Relaxed structures from a DFT study of AlMe2Cl adsorbed on bare TaC(100)

They can include metastable forms and reference structures, such as a clean host or a free molecule. Learned potentials proposed many of the starting structures, and made any amorphous part.

A slab (AlC54ClH6Ta52), relaxed in r2SCAN+rVV10 with the first 52 atoms held:
114
Lattice="11.3545 0 0 0 11.3545 0 0 0 28" pbc="T T F"
C 0 0 5
Ta 2.184 0.437 5
C 4.367 0.873 5
Ta 6.551 1.31 5
C 8.734 1.747 5
Ta 10.918 2.184 5
C 1.747 2.62 5
Ta 3.93 3.057 5
C 6.114 3.494 5
Ta 8.298 3.93 5
C 10.481 4.367 5
Ta 1.31 4.804 5
C 3.494 5.241 5
Ta 5.677 5.677 5
C 7.861 6.114 5
Ta 10.044 6.551 5
C 0.873 6.987 5
Ta 3.057 7.424 5
C 5.241 7.861 5
Ta 7.424 8.298 5
C 9.608 8.734 5
Ta 0.437 9.171 5
C 2.62 9.608 5
Ta 4.804 10.044 5
C 6.987 10.481 5
Ta 9.171 10.918 5
Ta 0 0 7.227
C 2.184 0.437 7.227
Ta 4.367 0.873 7.227
C 6.551 1.31 7.227
Ta 8.734 1.747 7.227
C 10.918 2.184 7.227
Ta 1.747 2.62 7.227
C 3.93 3.057 7.227
Ta 6.114 3.494 7.227
C 8.298 3.93 7.227
Ta 10.481 4.367 7.227
C 1.31 4.804 7.227
Ta 3.494 5.241 7.227
C 5.677 5.677 7.227
Ta 7.861 6.114 7.227
C 10.044 6.551 7.227
Ta 0.873 6.987 7.227
C 3.057 7.424 7.227
Ta 5.241 7.861 7.227
C 7.424 8.298 7.227
Ta 9.608 8.734 7.227
C 0.437 9.171 7.227
Ta 2.62 9.608 7.227
C 4.804 10.044 7.227
Ta 6.987 10.481 7.227
C 9.171 10.918 7.227
Ta 2.188 0.441 9.384
Ta 6.549 1.31 9.39
Ta 10.921 2.177 9.381
Ta 3.925 3.056 9.383
Ta 8.29 3.969 9.406
Ta 1.307 4.798 9.38
Ta 5.705 5.687 9.4
Ta 10.003 6.58 9.429
Ta 3.063 7.425 9.384
Ta 0.402 9.165 9.411
Ta 4.812 10.048 9.381
Ta 9.176 10.876 9.406
C -0.001 0 9.471
C 4.368 0.872 9.471
C 8.735 1.746 9.472
C 1.744 2.621 9.472
C 6.113 3.495 9.471
C 10.479 4.372 9.473
C 3.499 5.243 9.471
C 7.859 6.115 9.454
C 0.868 6.983 9.473
C 5.247 7.865 9.473
Ta 7.466 8.276 9.508
C 9.61 8.732 9.451
C 2.615 9.606 9.472
C 6.991 10.479 9.47
Ta 0.01 0.024 11.532
Ta 4.35 0.875 11.534
Ta 8.742 1.759 11.532
Ta 1.749 2.626 11.534
Ta 6.101 3.471 11.533
Ta 10.495 4.36 11.536
Ta 3.496 5.231 11.532
Ta 0.894 6.97 11.533
Ta 5.192 7.864 11.536
Ta 2.607 9.613 11.532
Ta 6.969 10.537 11.538
Ta 7.856 6.053 11.616
Ta 9.653 8.748 11.622
C 2.186 0.438 11.717
C 6.548 1.312 11.724
C 10.919 2.183 11.713
C 3.927 3.059 11.714
C 8.296 3.916 11.71
C 1.309 4.801 11.71
C 5.657 5.672 11.681
C 10.06 6.54 11.703
C 3.057 7.425 11.724
C 0.456 9.175 11.701
C 4.799 10.051 11.698
C 9.173 10.932 11.703
C 7.405 8.305 11.795
Al 7.757 8.307 13.789
H 10.63 8.896 13.763
C 9.636 8.886 14.229
Cl 7.749 6.112 14.272
H 6.397 10.346 14.635
H 9.507 9.882 14.661
H 5.433 8.886 14.769
C 6.45 9.276 14.876
H 9.767 8.16 15.042
H 6.717 9.206 15.937

A slab (AlC54ClH6Ta52), relaxed in r2SCAN+rVV10 with the first 52 atoms held:
114
Lattice="11.3545 0 0 0 11.3545 0 0 0 28" pbc="T T F"
C 0 0 5
Ta 2.184 0.437 5
C 4.367 0.873 5
Ta 6.551 1.31 5
C 8.734 1.747 5
Ta 10.918 2.184 5
C 1.747 2.62 5
Ta 3.93 3.057 5
C 6.114 3.494 5
Ta 8.298 3.93 5
C 10.481 4.367 5
Ta 1.31 4.804 5
C 3.494 5.241 5
Ta 5.677 5.677 5
C 7.861 6.114 5
Ta 10.044 6.551 5
C 0.873 6.987 5
Ta 3.057 7.424 5
C 5.241 7.861 5
Ta 7.424 8.298 5
C 9.608 8.734 5
Ta 0.437 9.171 5
C 2.62 9.608 5
Ta 4.804 10.044 5
C 6.987 10.481 5
Ta 9.171 10.918 5
Ta 0 0 7.227
C 2.184 0.437 7.227
Ta 4.367 0.873 7.227
C 6.551 1.31 7.227
Ta 8.734 1.747 7.227
C 10.918 2.184 7.227
Ta 1.747 2.62 7.227
C 3.93 3.057 7.227
Ta 6.114 3.494 7.227
C 8.298 3.93 7.227
Ta 10.481 4.367 7.227
C 1.31 4.804 7.227
Ta 3.494 5.241 7.227
C 5.677 5.677 7.227
Ta 7.861 6.114 7.227
C 10.044 6.551 7.227
Ta 0.873 6.987 7.227
C 3.057 7.424 7.227
Ta 5.241 7.861 7.227
C 7.424 8.298 7.227
Ta 9.608 8.734 7.227
C 0.437 9.171 7.227
Ta 2.62 9.608 7.227
C 4.804 10.044 7.227
Ta 6.987 10.481 7.227
C 9.171 10.918 7.227
Ta 2.19 0.442 9.384
Ta 6.553 1.295 9.404
Ta 10.919 2.179 9.382
Ta 3.927 3.057 9.384
Ta 8.291 3.954 9.401
Ta 1.308 4.797 9.383
Ta 5.691 5.682 9.392
Ta 10.017 6.578 9.416
Ta 3.056 7.423 9.384
C 9.611 8.732 9.446
Ta 0.402 9.164 9.405
Ta 4.824 10.05 9.388
Ta 9.161 10.878 9.412
C 11.352 0 9.471
C 4.368 0.873 9.471
C 8.736 1.744 9.474
C 1.744 2.62 9.472
C 6.114 3.491 9.472
C 10.477 4.372 9.474
C 3.496 5.241 9.472
C 7.857 6.119 9.465
C 0.869 6.983 9.471
C 5.243 7.864 9.466
Ta 7.46 8.303 9.498
C 2.618 9.607 9.47
C 6.99 10.479 9.466
Ta 0.01 0.02 11.532
Ta 4.348 0.875 11.534
Ta 8.744 1.759 11.536
Ta 1.746 2.624 11.535
Ta 6.104 3.473 11.535
Ta 10.491 4.365 11.535
Ta 3.493 5.228 11.533
Ta 0.893 6.973 11.533
Ta 5.186 7.856 11.526
Ta 2.605 9.613 11.531
Ta 7.853 6.067 11.576
Ta 9.668 8.745 11.611
Ta 6.971 10.525 11.57
C 2.185 0.437 11.716
C 6.546 1.313 11.729
C 10.918 2.182 11.712
C 3.927 3.058 11.715
C 8.294 3.926 11.727
C 1.307 4.801 11.713
C 5.663 5.673 11.692
C 10.052 6.535 11.691
C 3.056 7.424 11.721
C 0.456 9.174 11.694
C 4.795 10.046 11.689
C 9.175 10.933 11.691
C 7.414 8.296 11.78
Al 7.563 8.309 13.811
H 7.796 5.611 14.009
H 6.714 10.852 14.068
Cl 9.737 8.761 14.234
C 7.336 6.474 14.525
C 6.61 9.871 14.567
H 6.288 6.201 14.676
H 5.535 9.71 14.681
H 7.838 6.47 15.5
H 7.041 10.047 15.56

A slab (AlC54ClH6Ta52), relaxed in r2SCAN+rVV10 with the first 52 atoms held:
114
Lattice="11.3545 0 0 0 11.3545 0 0 0 28" pbc="T T F"
C 0 0 5
Ta 2.184 0.437 5
C 4.367 0.873 5
Ta 6.551 1.31 5
C 8.734 1.747 5
Ta 10.918 2.184 5
C 1.747 2.62 5
Ta 3.93 3.057 5
C 6.114 3.494 5
Ta 8.298 3.93 5
C 10.481 4.367 5
Ta 1.31 4.804 5
C 3.494 5.241 5
Ta 5.677 5.677 5
C 7.861 6.114 5
Ta 10.044 6.551 5
C 0.873 6.987 5
Ta 3.057 7.424 5
C 5.241 7.861 5
Ta 7.424 8.298 5
C 9.608 8.734 5
Ta 0.437 9.171 5
C 2.62 9.608 5
Ta 4.804 10.044 5
C 6.987 10.481 5
Ta 9.171 10.918 5
Ta 0 0 7.227
C 2.184 0.437 7.227
Ta 4.367 0.873 7.227
C 6.551 1.31 7.227
Ta 8.734 1.747 7.227
C 10.918 2.184 7.227
Ta 1.747 2.62 7.227
C 3.93 3.057 7.227
Ta 6.114 3.494 7.227
C 8.298 3.93 7.227
Ta 10.481 4.367 7.227
C 1.31 4.804 7.227
Ta 3.494 5.241 7.227
C 5.677 5.677 7.227
Ta 7.861 6.114 7.227
C 10.044 6.551 7.227
Ta 0.873 6.987 7.227
C 3.057 7.424 7.227
Ta 5.241 7.861 7.227
C 7.424 8.298 7.227
Ta 9.608 8.734 7.227
C 0.437 9.171 7.227
Ta 2.62 9.608 7.227
C 4.804 10.044 7.227
Ta 6.987 10.481 7.227
C 9.171 10.918 7.227
Ta 2.187 0.429 9.381
Ta 6.55 1.315 9.383
Ta 10.919 2.178 9.384
Ta 3.935 3.052 9.384
Ta 8.292 3.934 9.38
Ta 1.304 4.839 9.411
Ta 5.671 5.674 9.381
Ta 10.073 6.592 9.429
Ta 3.015 7.419 9.406
Ta 7.462 8.305 9.406
Ta 4.804 10.046 9.39
Ta 9.18 10.89 9.4
C 4.366 0.873 9.471
C 8.737 1.742 9.471
C 1.745 2.625 9.472
C 6.115 3.497 9.471
C 10.476 4.373 9.472
C 3.494 5.241 9.471
C 7.866 6.116 9.473
C 0.871 6.985 9.451
C 5.24 7.86 9.472
C 9.609 8.736 9.454
Ta 0.415 9.129 9.507
C 2.619 9.604 9.469
C 6.988 10.482 9.471
C 0.005 11.348 9.473
Ta 0.003 0.049 11.536
Ta 4.368 0.891 11.534
Ta 8.725 1.745 11.532
Ta 1.752 2.633 11.532
Ta 6.12 3.492 11.534
Ta 10.463 4.346 11.532
Ta 3.518 5.231 11.532
Ta 7.854 6.1 11.536
Ta 5.253 7.854 11.533
Ta 2.676 9.626 11.538
Ta 6.965 10.494 11.533
Ta 0.887 6.941 11.622
Ta 9.547 8.74 11.617
C 2.191 0.441 11.697
C 6.553 1.313 11.714
C 10.919 2.184 11.724
C 3.932 3.055 11.717
C 8.295 3.931 11.71
C 1.315 4.784 11.7
C 5.677 5.676 11.713
C 10.034 6.535 11.703
C 3.072 7.421 11.703
C 7.41 8.299 11.71
C 4.806 10.047 11.724
C 9.166 10.938 11.681
C 0.444 9.19 11.794
H 1.025 5.955 13.757
Al 0.452 8.833 13.789
C 1.019 6.948 14.223
Cl 9.612 8.856 14.273
H 2.504 10.186 14.615
H 2.014 7.07 14.659
H 1.048 11.15 14.78
C 1.439 10.132 14.872
H 0.29 6.82 15.033
H 1.385 9.854 15.93

A slab (AlC54ClH6Ta52), relaxed in rev-vdW-DF2 with the first 52 atoms held:
114
Lattice="11.3795 0 0 0 11.3795 0 0 0 28.0616" pbc="T T F"
C 0 0 5.011
Ta 2.189 0.438 5.011
C 4.377 0.875 5.011
Ta 6.565 1.313 5.011
C 8.753 1.751 5.011
Ta 10.942 2.189 5.011
C 1.751 2.626 5.011
Ta 3.939 3.064 5.011
C 6.128 3.502 5.011
Ta 8.316 3.939 5.011
C 10.504 4.377 5.011
Ta 1.313 4.815 5.011
C 3.502 5.253 5.011
Ta 5.69 5.69 5.011
C 7.878 6.128 5.011
Ta 10.066 6.565 5.011
C 0.875 7.002 5.011
Ta 3.064 7.44 5.011
C 5.253 7.878 5.011
Ta 7.44 8.316 5.011
C 9.629 8.753 5.011
Ta 0.438 9.191 5.011
C 2.626 9.629 5.011
Ta 4.815 10.066 5.011
C 7.002 10.504 5.011
Ta 9.191 10.942 5.011
Ta 0 0 7.243
C 2.189 0.438 7.243
Ta 4.377 0.875 7.243
C 6.565 1.313 7.243
Ta 8.753 1.751 7.243
C 10.942 2.189 7.243
Ta 1.751 2.626 7.243
C 3.939 3.064 7.243
Ta 6.128 3.502 7.243
C 8.316 3.939 7.243
Ta 10.504 4.377 7.243
C 1.313 4.815 7.243
Ta 3.502 5.253 7.243
C 5.69 5.69 7.243
Ta 7.878 6.128 7.243
C 10.066 6.565 7.243
Ta 0.875 7.002 7.243
C 3.064 7.44 7.243
Ta 5.253 7.878 7.243
C 7.44 8.316 7.243
Ta 9.629 8.753 7.243
C 0.438 9.191 7.243
Ta 2.626 9.629 7.243
C 4.815 10.066 7.243
Ta 7.002 10.504 7.243
C 9.191 10.942 7.243
Ta 2.161 0.427 9.432
Ta 6.566 1.317 9.406
Ta 10.95 2.154 9.426
Ta 3.944 3.065 9.408
Ta 8.312 3.944 9.406
Ta 1.315 4.814 9.41
Ta 5.686 5.686 9.408
Ta 10.06 6.598 9.419
Ta 3.06 7.439 9.406
Ta 7.467 8.323 9.429
Ta 4.811 10.066 9.409
Ta 9.23 10.92 9.448
C 0.002 0 9.471
C 4.372 0.873 9.494
C 8.755 1.746 9.493
C 1.753 2.625 9.492
C 6.129 3.5 9.492
C 10.504 4.377 9.492
C 3.5 5.253 9.492
C 7.878 6.128 9.492
C 0.872 7.006 9.492
C 5.257 7.88 9.492
C 9.627 8.756 9.474
Ta 0.406 9.217 9.512
C 2.623 9.625 9.49
C 7.009 10.509 9.495
Ta 0.002 0.044 11.643
Ta 4.377 0.884 11.564
Ta 8.737 1.761 11.561
Ta 1.765 2.647 11.561
Ta 6.124 3.499 11.564
Ta 10.498 4.37 11.56
Ta 3.513 5.253 11.564
Ta 7.869 6.107 11.561
Ta 0.886 6.958 11.562
Ta 5.268 7.872 11.562
Ta 9.576 8.733 11.64
Ta 2.682 9.623 11.564
Ta 6.989 10.518 11.566
C 2.204 0.444 11.731
C 6.565 1.316 11.736
C 10.941 2.206 11.721
C 3.942 3.063 11.737
C 8.315 3.941 11.737
C 1.315 4.814 11.747
C 5.688 5.688 11.74
C 10.065 6.549 11.706
C 3.069 7.433 11.723
C 7.428 8.311 11.733
C 4.817 10.064 11.747
C 9.178 10.955 11.728
C 0.451 9.178 11.812
H 11.132 1.023 13.784
Al 0.324 9.51 13.823
C 0.12 0.097 14.263
Cl 9.664 8.649 14.298
H 1.091 0.361 14.711
H 2.737 9.039 14.678
H 1.751 7.575 14.809
C 1.723 8.671 14.921
H 10.761 11.319 15.07
H 1.548 8.895 15.987

A slab (AlC54ClH6Ta52), relaxed in vdW-DF2 with the first 52 atoms held:
114
Lattice="11.6168 0 0 0 11.6168 0 0 0 28.6468" pbc="T T F"
C 0 0 5.116
Ta 2.235 0.447 5.116
C 4.468 0.893 5.116
Ta 6.702 1.34 5.116
C 8.936 1.787 5.116
Ta 11.17 2.235 5.116
C 1.787 2.68 5.116
Ta 4.021 3.128 5.116
C 6.255 3.575 5.116
Ta 8.49 4.021 5.116
C 10.723 4.468 5.116
Ta 1.34 4.915 5.116
C 3.575 5.362 5.116
Ta 5.808 5.808 5.116
C 8.043 6.255 5.116
Ta 10.276 6.702 5.116
C 0.893 7.148 5.116
Ta 3.128 7.596 5.116
C 5.362 8.043 5.116
Ta 7.596 8.49 5.116
C 9.83 8.936 5.116
Ta 0.447 9.383 5.116
C 2.68 9.83 5.116
Ta 4.915 10.276 5.116
C 7.148 10.723 5.116
Ta 9.383 11.17 5.116
Ta 0 0 7.394
C 2.235 0.447 7.394
Ta 4.468 0.893 7.394
C 6.702 1.34 7.394
Ta 8.936 1.787 7.394
C 11.17 2.235 7.394
Ta 1.787 2.68 7.394
C 4.021 3.128 7.394
Ta 6.255 3.575 7.394
C 8.49 4.021 7.394
Ta 10.723 4.468 7.394
C 1.34 4.915 7.394
Ta 3.575 5.362 7.394
C 5.808 5.808 7.394
Ta 8.043 6.255 7.394
C 10.276 6.702 7.394
Ta 0.893 7.148 7.394
C 3.128 7.596 7.394
Ta 5.362 8.043 7.394
C 7.596 8.49 7.394
Ta 9.83 8.936 7.394
C 0.447 9.383 7.394
Ta 2.68 9.83 7.394
C 4.915 10.276 7.394
Ta 7.148 10.723 7.394
C 9.383 11.17 7.394
Ta 2.204 0.436 9.618
Ta 6.7 1.347 9.587
Ta 11.18 2.194 9.614
Ta 4.028 3.132 9.591
Ta 8.485 4.026 9.587
Ta 1.342 4.915 9.594
Ta 5.802 5.802 9.59
Ta 10.27 6.747 9.61
Ta 3.124 7.592 9.591
Ta 7.633 8.498 9.62
Ta 4.913 10.275 9.588
Ta 9.428 11.137 9.64
C 0.003 0.001 9.683
C 4.462 0.892 9.71
C 8.937 1.782 9.709
C 1.79 2.682 9.709
C 6.257 3.573 9.711
C 10.722 4.468 9.707
C 3.574 5.364 9.711
C 8.042 6.253 9.709
C 0.89 7.151 9.709
C 5.369 8.044 9.707
C 9.826 8.937 9.682
Ta 0.401 9.409 9.722
C 2.679 9.824 9.706
C 7.154 10.73 9.71
Ta 4.462 0.906 11.809
Ta 8.915 1.797 11.805
Ta 1.806 2.712 11.807
Ta 6.249 3.567 11.812
Ta 10.713 4.456 11.804
Ta 3.595 5.368 11.811
Ta 8.031 6.22 11.807
Ta 0.907 7.094 11.809
Ta 5.389 8.035 11.806
Ta 2.752 9.818 11.803
Ta 7.127 10.749 11.809
Ta 0.006 0.055 11.871
C 10.275 6.685 11.946
Ta 9.757 8.908 11.891
C 2.25 0.453 11.964
C 6.702 1.343 11.979
C 11.171 2.246 11.968
C 4.023 3.126 11.981
C 8.489 4.021 11.98
C 1.342 4.916 11.99
C 5.807 5.807 11.983
C 3.134 7.588 11.962
C 7.583 8.484 11.972
C 4.917 10.274 11.99
C 9.37 11.184 11.959
C 0.469 9.373 12.12
H 11.393 0.901 14.182
Al 0.327 9.682 14.172
Cl 9.836 8.86 14.61
C 0.193 0.024 14.689
H 1.184 0.323 15.044
H 1.611 7.624 15.129
H 2.663 9.035 15.134
C 1.629 8.707 15.297
H 11.149 11.523 15.558
H 1.4 8.874 16.356
